Relaxed structures from a DFT study of Ir(EtCp) adsorbed on Si-terminated IrSi(011) (axes b < a < c)

They can include metastable forms and reference structures, such as a clean host or a free molecule. Learned potentials proposed many of the starting structures, and made any amorphous part.

A slab (C7H9Ir49Si48), relaxed in rev-vdW-DF2 with the first 48 atoms held:
113
Lattice="13.176 0 0 -5.5698 11.9409 0 0 0 25" pbc="T T F"
Si 6.923 2.416 6
Si -0.296 2.818 6
Si 2.237 5.401 6
Si 8.194 5.803 6
Si -2.449 8.386 6
Si 3.507 8.788 6
Si 6.04 11.371 6
Si -1.179 11.774 6
Ir 0.398 0.6 6.788
Ir 4.62 2.107 6.788
Ir 8.888 3.585 6.788
Ir -0.066 5.092 6.788
Ir 4.201 6.571 6.788
Ir 8.423 8.078 6.788
Ir -0.485 9.556 6.788
Ir 3.737 11.063 6.788
Ir 6.696 0.194 7.05
Ir 10.963 1.672 7.05
Ir 2.009 3.179 7.05
Ir 6.277 4.657 7.05
Ir -2.677 6.164 7.05
Ir 1.59 7.643 7.05
Ir 5.812 9.15 7.05
Ir -3.096 10.628 7.05
Si 2.703 0.961 7.837
Si 8.66 1.364 7.837
Si 11.193 3.947 7.837
Si 3.973 4.349 7.837
Si 6.506 6.932 7.837
Si -0.713 7.334 7.837
Si 1.82 9.917 7.837
Si 7.777 10.319 7.837
Si 12.434 0.724 8.916
Si 5.215 1.126 8.916
Si 7.747 3.709 8.916
Si 0.528 4.111 8.916
Si 3.061 6.694 8.916
Si 9.018 7.096 8.916
Si -1.625 9.68 8.916
Si 4.331 10.082 8.916
Ir 10.131 0.415 9.704
Ir 1.222 1.894 9.704
Ir 5.444 3.401 9.704
Ir 9.712 4.879 9.704
Ir 0.758 6.386 9.704
Ir 5.025 7.864 9.704
Ir -3.929 9.371 9.704
Ir 0.339 10.849 9.704
Ir 7.52 1.503 9.908
Ir -1.381 2.971 9.912
Ir 2.833 4.497 9.899
Ir 7.111 5.957 9.914
Ir -1.852 7.47 9.912
Ir 2.427 8.941 9.908
Ir 6.642 10.458 9.917
Ir -2.252 11.932 9.924
Si 3.524 2.285 10.67
Si 9.496 2.649 10.733
Si -1.178 5.251 10.729
Si 4.831 5.622 10.725
Si 7.309 8.238 10.742
Si 0.135 8.608 10.731
Si 2.632 11.22 10.723
Si -4.561 11.604 10.737
Si 0.087 2.083 11.897
Si 6.074 2.467 11.898
Si 8.562 5.09 11.88
Si 1.423 5.44 11.851
Si 3.897 8.088 11.878
Si -3.259 8.416 11.882
Si -0.807 11.014 11.86
Si 5.232 11.416 11.881
Ir 2.145 3.212 12.44
Ir 6.814 0.244 12.535
Ir -3.127 10.746 12.545
Ir 10.949 1.818 12.574
Ir 6.255 4.79 12.599
Ir -2.551 6.209 12.575
Ir 1.589 7.781 12.572
Ir 5.944 9.205 12.596
Ir 4.128 1.245 12.688
Ir 3.654 5.821 12.744
Ir 8.334 2.842 12.787
Ir -0.514 4.289 12.781
Ir 7.974 7.276 12.793
Ir -1.018 8.801 12.788
Ir 3.288 10.271 12.787
Ir 7.463 11.799 12.792
Si 9.063 0.61 13.4
Si 10.318 4.002 13.409
Si -0.29 6.566 13.403
Si 5.629 6.98 13.409
Si 8.199 9.554 13.424
Si 0.956 9.975 13.408
Si 1.825 0.98 13.528
Si 4.374 3.596 13.506
Ir 2.997 2.384 14.977
H 2.814 5.962 15.388
H 0.691 4.733 16.061
C 2.372 6.064 16.394
H 1.747 6.968 16.383
H 0.652 2.017 16.725
C 1.718 2.227 16.773
C 2.305 3.547 16.765
C 1.542 4.837 16.757
H 2.654 0.174 16.897
C 2.774 1.253 16.866
C 4.022 1.965 16.904
C 3.73 3.37 16.871
H 4.468 4.168 16.89
H 5.011 1.518 16.962
H 3.19 6.232 17.112
H 1.101 4.972 17.762

A slab (C7H9Ir49Si48), relaxed in rev-vdW-DF2 with the first 48 atoms held:
113
Lattice="13.176 0 0 -5.5698 11.9409 0 0 0 25" pbc="T T F"
Si 6.923 2.416 6
Si -0.296 2.818 6
Si 2.237 5.401 6
Si 8.194 5.803 6
Si -2.449 8.386 6
Si 3.507 8.788 6
Si 6.04 11.371 6
Si -1.179 11.774 6
Ir 0.398 0.6 6.788
Ir 4.62 2.107 6.788
Ir 8.888 3.585 6.788
Ir -0.066 5.092 6.788
Ir 4.201 6.571 6.788
Ir 8.423 8.078 6.788
Ir -0.485 9.556 6.788
Ir 3.737 11.063 6.788
Ir 6.696 0.194 7.05
Ir 10.963 1.672 7.05
Ir 2.009 3.179 7.05
Ir 6.277 4.657 7.05
Ir -2.677 6.164 7.05
Ir 1.59 7.643 7.05
Ir 5.812 9.15 7.05
Ir -3.096 10.628 7.05
Si 2.703 0.961 7.837
Si 8.66 1.364 7.837
Si 11.193 3.947 7.837
Si 3.973 4.349 7.837
Si 6.506 6.932 7.837
Si -0.713 7.334 7.837
Si 1.82 9.917 7.837
Si 7.777 10.319 7.837
Si 12.434 0.724 8.916
Si 5.215 1.126 8.916
Si 7.747 3.709 8.916
Si 0.528 4.111 8.916
Si 3.061 6.694 8.916
Si 9.018 7.096 8.916
Si -1.625 9.68 8.916
Si 4.331 10.082 8.916
Ir 10.131 0.415 9.704
Ir 1.222 1.894 9.704
Ir 5.444 3.401 9.704
Ir 9.712 4.879 9.704
Ir 0.758 6.386 9.704
Ir 5.025 7.864 9.704
Ir -3.929 9.371 9.704
Ir 0.339 10.849 9.704
Ir 7.52 1.503 9.908
Ir -1.381 2.971 9.913
Ir 2.834 4.499 9.9
Ir 7.111 5.958 9.912
Ir -1.852 7.47 9.911
Ir 2.426 8.941 9.91
Ir 6.642 10.458 9.917
Ir -2.253 11.931 9.925
Si 3.524 2.284 10.667
Si 9.496 2.65 10.733
Si -1.179 5.252 10.729
Si 4.832 5.624 10.723
Si 7.309 8.239 10.743
Si 0.135 8.607 10.732
Si 2.632 11.221 10.724
Si -4.56 11.603 10.739
Si 0.084 2.081 11.896
Si 6.075 2.466 11.898
Si 8.565 5.092 11.88
Si 1.419 5.441 11.85
Si 3.897 8.089 11.879
Si -3.259 8.418 11.883
Si -0.808 11.014 11.861
Si 5.232 11.416 11.881
Ir 2.14 3.21 12.432
Ir 6.813 0.244 12.539
Ir 10.947 1.818 12.573
Ir 6.257 4.792 12.594
Ir -2.55 6.211 12.578
Ir 1.591 7.778 12.58
Ir 5.944 9.205 12.596
Ir -3.126 10.748 12.55
Ir 4.125 1.247 12.687
Ir 3.651 5.821 12.74
Ir 8.334 2.843 12.787
Ir -0.515 4.289 12.778
Ir 7.974 7.276 12.794
Ir -1.016 8.799 12.787
Ir 3.289 10.273 12.787
Ir 7.462 11.799 12.794
Si 9.062 0.611 13.402
Si 10.318 4.003 13.408
Si -0.287 6.563 13.412
Si 5.626 6.978 13.41
Si 8.199 9.554 13.426
Si 0.959 9.972 13.401
Si 1.821 0.985 13.536
Si 4.372 3.601 13.487
Ir 3.008 2.402 14.969
H -1.324 11.17 15.492
H 5.857 0.975 16.413
C -0.974 11.159 16.536
H -0.113 10.479 16.602
C 2.804 3.705 16.745
H 2.618 4.774 16.674
C 1.8 2.673 16.79
H 0.724 2.827 16.767
C 4.088 3.067 16.816
H 5.054 3.569 16.801
C 2.477 1.407 16.899
C 3.899 1.64 16.885
H 1.997 0.434 16.955
C 4.991 0.619 16.995
H -1.777 10.734 17.159
H 5.32 0.587 18.051

A slab (C7H9Ir49Si48), relaxed in rev-vdW-DF2 with the first 48 atoms held:
113
Lattice="13.176 0 0 -5.5698 11.9409 0 0 0 25" pbc="T T F"
Si 6.923 2.416 6
Si -0.296 2.818 6
Si 2.237 5.401 6
Si 8.194 5.803 6
Si -2.449 8.386 6
Si 3.507 8.788 6
Si 6.04 11.371 6
Si -1.179 11.774 6
Ir 0.398 0.6 6.788
Ir 4.62 2.107 6.788
Ir 8.888 3.585 6.788
Ir -0.066 5.092 6.788
Ir 4.201 6.571 6.788
Ir 8.423 8.078 6.788
Ir -0.485 9.556 6.788
Ir 3.737 11.063 6.788
Ir 6.696 0.194 7.05
Ir 10.963 1.672 7.05
Ir 2.009 3.179 7.05
Ir 6.277 4.657 7.05
Ir -2.677 6.164 7.05
Ir 1.59 7.643 7.05
Ir 5.812 9.15 7.05
Ir -3.096 10.628 7.05
Si 2.703 0.961 7.837
Si 8.66 1.364 7.837
Si 11.193 3.947 7.837
Si 3.973 4.349 7.837
Si 6.506 6.932 7.837
Si -0.713 7.334 7.837
Si 1.82 9.917 7.837
Si 7.777 10.319 7.837
Si 12.434 0.724 8.916
Si 5.215 1.126 8.916
Si 7.747 3.709 8.916
Si 0.528 4.111 8.916
Si 3.061 6.694 8.916
Si 9.018 7.096 8.916
Si -1.625 9.68 8.916
Si 4.331 10.082 8.916
Ir 10.131 0.415 9.704
Ir 1.222 1.894 9.704
Ir 5.444 3.401 9.704
Ir 9.712 4.879 9.704
Ir 0.758 6.386 9.704
Ir 5.025 7.864 9.704
Ir -3.929 9.371 9.704
Ir 0.339 10.849 9.704
Ir 7.52 1.514 9.899
Ir -1.379 2.973 9.913
Ir 2.835 4.485 9.912
Ir 7.112 5.955 9.91
Ir -1.848 7.472 9.917
Ir 2.434 8.946 9.925
Ir 6.637 10.459 9.909
Ir -2.264 11.927 9.913
Si 3.507 2.267 10.729
Si 9.518 2.639 10.724
Si -1.181 5.253 10.743
Si 4.822 5.622 10.735
Si 7.318 8.235 10.722
Si 0.126 8.618 10.738
Si 2.641 11.24 10.667
Si -4.563 11.605 10.731
Si 0.073 2.106 11.88
Si 6.105 2.456 11.851
Si 8.582 5.103 11.879
Si 1.427 5.43 11.884
Si 3.878 8.027 11.86
Si -3.258 8.428 11.88
Si -0.799 11.036 11.896
Si 5.19 11.421 11.897
Ir 6.827 0.224 12.431
Ir 1.559 7.761 12.546
Ir 5.928 9.197 12.533
Ir 10.941 1.805 12.595
Ir 2.135 3.224 12.578
Ir 6.276 4.794 12.582
Ir -2.547 6.218 12.595
Ir -3.113 10.772 12.572
Ir 8.336 2.835 12.741
Ir 3.242 10.201 12.688
Ir 4.171 1.303 12.777
Ir -0.517 4.29 12.794
Ir 3.668 5.814 12.79
Ir 7.972 7.286 12.785
Ir -1.028 8.812 12.792
Ir 7.449 11.797 12.783
Si 1.827 1.016 13.408
Si 4.398 3.577 13.412
Si 10.311 3.992 13.41
Si -0.292 6.567 13.425
Si 5.641 6.989 13.412
Si 8.18 9.564 13.395
Si 9.053 0.616 13.491
Si 0.938 9.936 13.533
Ir 2.114 11.347 14.97
H 5.572 10.995 15.42
H 4.306 9.081 16.485
C 5.674 10.762 16.491
H 6.563 10.127 16.61
H 6.754 1.626 16.677
C 8.578 0.312 16.835
C 7.181 0.629 16.75
H 9.391 1.034 16.826
H -0.208 11.237 16.769
C 0.874 11.335 16.793
H 1.598 9.199 16.928
C 1.829 10.261 16.878
C 3.158 10.821 16.884
C 4.433 10.041 17.012
H 5.861 11.701 17.033
H 4.569 9.791 18.081

A slab (C7H9Ir49Si48), relaxed in rev-vdW-DF2 with the first 48 atoms held:
113
Lattice="13.176 0 0 -5.5698 11.9409 0 0 0 25" pbc="T T F"
Si 6.923 2.416 6
Si -0.296 2.818 6
Si 2.237 5.401 6
Si 8.194 5.803 6
Si -2.449 8.386 6
Si 3.507 8.788 6
Si 6.04 11.371 6
Si -1.179 11.774 6
Ir 0.398 0.6 6.788
Ir 4.62 2.107 6.788
Ir 8.888 3.585 6.788
Ir -0.066 5.092 6.788
Ir 4.201 6.571 6.788
Ir 8.423 8.078 6.788
Ir -0.485 9.556 6.788
Ir 3.737 11.063 6.788
Ir 6.696 0.194 7.05
Ir 10.963 1.672 7.05
Ir 2.009 3.179 7.05
Ir 6.277 4.657 7.05
Ir -2.677 6.164 7.05
Ir 1.59 7.643 7.05
Ir 5.812 9.15 7.05
Ir -3.096 10.628 7.05
Si 2.703 0.961 7.837
Si 8.66 1.364 7.837
Si 11.193 3.947 7.837
Si 3.973 4.349 7.837
Si 6.506 6.932 7.837
Si -0.713 7.334 7.837
Si 1.82 9.917 7.837
Si 7.777 10.319 7.837
Si 12.434 0.724 8.916
Si 5.215 1.126 8.916
Si 7.747 3.709 8.916
Si 0.528 4.111 8.916
Si 3.061 6.694 8.916
Si 9.018 7.096 8.916
Si -1.625 9.68 8.916
Si 4.331 10.082 8.916
Ir 10.131 0.415 9.704
Ir 1.222 1.894 9.704
Ir 5.444 3.401 9.704
Ir 9.712 4.879 9.704
Ir 0.758 6.386 9.704
Ir 5.025 7.864 9.704
Ir -3.929 9.371 9.704
Ir 0.339 10.849 9.704
Ir 7.519 1.511 9.897
Ir -1.379 2.972 9.914
Ir 2.835 4.485 9.912
Ir 7.113 5.956 9.908
Ir -1.848 7.473 9.917
Ir 2.434 8.947 9.924
Ir 6.637 10.459 9.908
Ir -2.264 11.927 9.913
Si 3.508 2.266 10.729
Si 9.517 2.637 10.726
Si -1.181 5.253 10.742
Si 4.821 5.624 10.732
Si 7.318 8.236 10.723
Si 0.126 8.619 10.737
Si 2.642 11.239 10.671
Si -4.564 11.605 10.734
Si 0.073 2.106 11.88
Si 6.111 2.457 11.85
Si 8.584 5.105 11.878
Si 1.429 5.433 11.882
Si 3.88 8.032 11.861
Si -3.258 8.432 11.881
Si -0.796 11.04 11.896
Si 5.191 11.425 11.899
Ir 6.831 0.229 12.436
Ir 1.561 7.763 12.547
Ir 5.931 9.201 12.536
Ir 10.942 1.805 12.6
Ir 2.136 3.225 12.575
Ir 6.276 4.797 12.575
Ir -2.545 6.221 12.595
Ir -3.111 10.775 12.574
Ir 8.341 2.837 12.746
Ir 3.245 10.205 12.694
Ir 4.173 1.306 12.78
Ir -0.514 4.292 12.793
Ir 3.669 5.817 12.789
Ir 7.975 7.288 12.787
Ir -1.027 8.815 12.792
Ir 7.451 11.799 12.787
Si 1.829 1.018 13.408
Si 4.397 3.582 13.405
Si 10.318 3.996 13.406
Si -0.29 6.57 13.423
Si 5.643 6.991 13.408
Si 8.18 9.567 13.401
Si 9.061 0.611 13.51
Si 0.941 9.937 13.527
Ir 2.093 11.356 14.976
H 7.688 3.013 15.373
H 5.492 1.915 16.014
C 7.246 3.137 16.377
H 6.681 4.08 16.364
C 7.014 0.628 16.745
C 6.337 1.964 16.724
H -0.307 11.152 16.668
C 0.77 11.29 16.74
C 8.421 0.355 16.884
H 9.211 1.101 16.918
H 1.563 9.18 16.9
C 1.755 10.249 16.867
C 3.047 10.875 16.93
H 4.002 10.362 17.012
H 8.068 3.247 17.101
H 5.886 2.126 17.722

A slab (C7H9Ir49Si48), relaxed in rev-vdW-DF2 with the first 48 atoms held:
113
Lattice="13.176 0 0 -5.5698 11.9409 0 0 0 25" pbc="T T F"
Si 6.923 2.416 6
Si -0.296 2.818 6
Si 2.237 5.401 6
Si 8.194 5.803 6
Si -2.449 8.386 6
Si 3.507 8.788 6
Si 6.04 11.371 6
Si -1.179 11.774 6
Ir 0.398 0.6 6.788
Ir 4.62 2.107 6.788
Ir 8.888 3.585 6.788
Ir -0.066 5.092 6.788
Ir 4.201 6.571 6.788
Ir 8.423 8.078 6.788
Ir -0.485 9.556 6.788
Ir 3.737 11.063 6.788
Ir 6.696 0.194 7.05
Ir 10.963 1.672 7.05
Ir 2.009 3.179 7.05
Ir 6.277 4.657 7.05
Ir -2.677 6.164 7.05
Ir 1.59 7.643 7.05
Ir 5.812 9.15 7.05
Ir -3.096 10.628 7.05
Si 2.703 0.961 7.837
Si 8.66 1.364 7.837
Si 11.193 3.947 7.837
Si 3.973 4.349 7.837
Si 6.506 6.932 7.837
Si -0.713 7.334 7.837
Si 1.82 9.917 7.837
Si 7.777 10.319 7.837
Si 12.434 0.724 8.916
Si 5.215 1.126 8.916
Si 7.747 3.709 8.916
Si 0.528 4.111 8.916
Si 3.061 6.694 8.916
Si 9.018 7.096 8.916
Si -1.625 9.68 8.916
Si 4.331 10.082 8.916
Ir 10.131 0.415 9.704
Ir 1.222 1.894 9.704
Ir 5.444 3.401 9.704
Ir 9.712 4.879 9.704
Ir 0.758 6.386 9.704
Ir 5.025 7.864 9.704
Ir -3.929 9.371 9.704
Ir 0.339 10.849 9.704
Ir 7.52 1.503 9.909
Ir -1.381 2.971 9.913
Ir 2.834 4.499 9.899
Ir 7.111 5.958 9.913
Ir -1.852 7.47 9.911
Ir 2.426 8.941 9.91
Ir 6.642 10.458 9.917
Ir -2.253 11.931 9.924
Si 3.524 2.284 10.666
Si 9.496 2.65 10.733
Si -1.179 5.252 10.729
Si 4.832 5.624 10.723
Si 7.309 8.239 10.743
Si 0.135 8.607 10.732
Si 2.632 11.221 10.724
Si -4.56 11.603 10.739
Si 0.084 2.081 11.896
Si 6.074 2.466 11.898
Si 8.565 5.091 11.88
Si 1.419 5.441 11.85
Si 3.897 8.089 11.879
Si -3.259 8.417 11.883
Si -0.808 11.014 11.861
Si 5.232 11.415 11.881
Ir 2.139 3.209 12.431
Ir 6.812 0.244 12.539
Ir -3.127 10.747 12.549
Ir 10.946 1.817 12.573
Ir 6.257 4.792 12.593
Ir -2.551 6.21 12.578
Ir 1.591 7.777 12.58
Ir 5.944 9.204 12.597
Ir 4.124 1.247 12.687
Ir 3.651 5.82 12.74
Ir 8.333 2.843 12.787
Ir -0.515 4.288 12.777
Ir 7.973 7.276 12.794
Ir -1.017 8.798 12.787
Ir 3.289 10.272 12.786
Ir 7.462 11.798 12.793
Si 9.062 0.611 13.402
Si 10.317 4.002 13.408
Si -0.287 6.562 13.412
Si 5.625 6.978 13.41
Si 8.199 9.553 13.426
Si 0.959 9.972 13.401
Si 1.821 0.984 13.534
Si 4.372 3.601 13.488
Ir 3.007 2.402 14.968
H -1.427 11.132 15.482
H 5.803 0.882 16.417
C -1.087 11.107 16.529
H -0.252 10.394 16.599
C 2.827 3.702 16.749
H 2.671 4.776 16.681
C 1.796 2.697 16.785
H 0.725 2.88 16.757
C 4.094 3.028 16.822
H 5.073 3.503 16.813
H 1.929 0.454 16.944
C 2.437 1.414 16.894
C 3.864 1.606 16.886
C 4.924 0.551 16.995
H -1.908 10.71 17.144
H 5.249 0.504 18.052
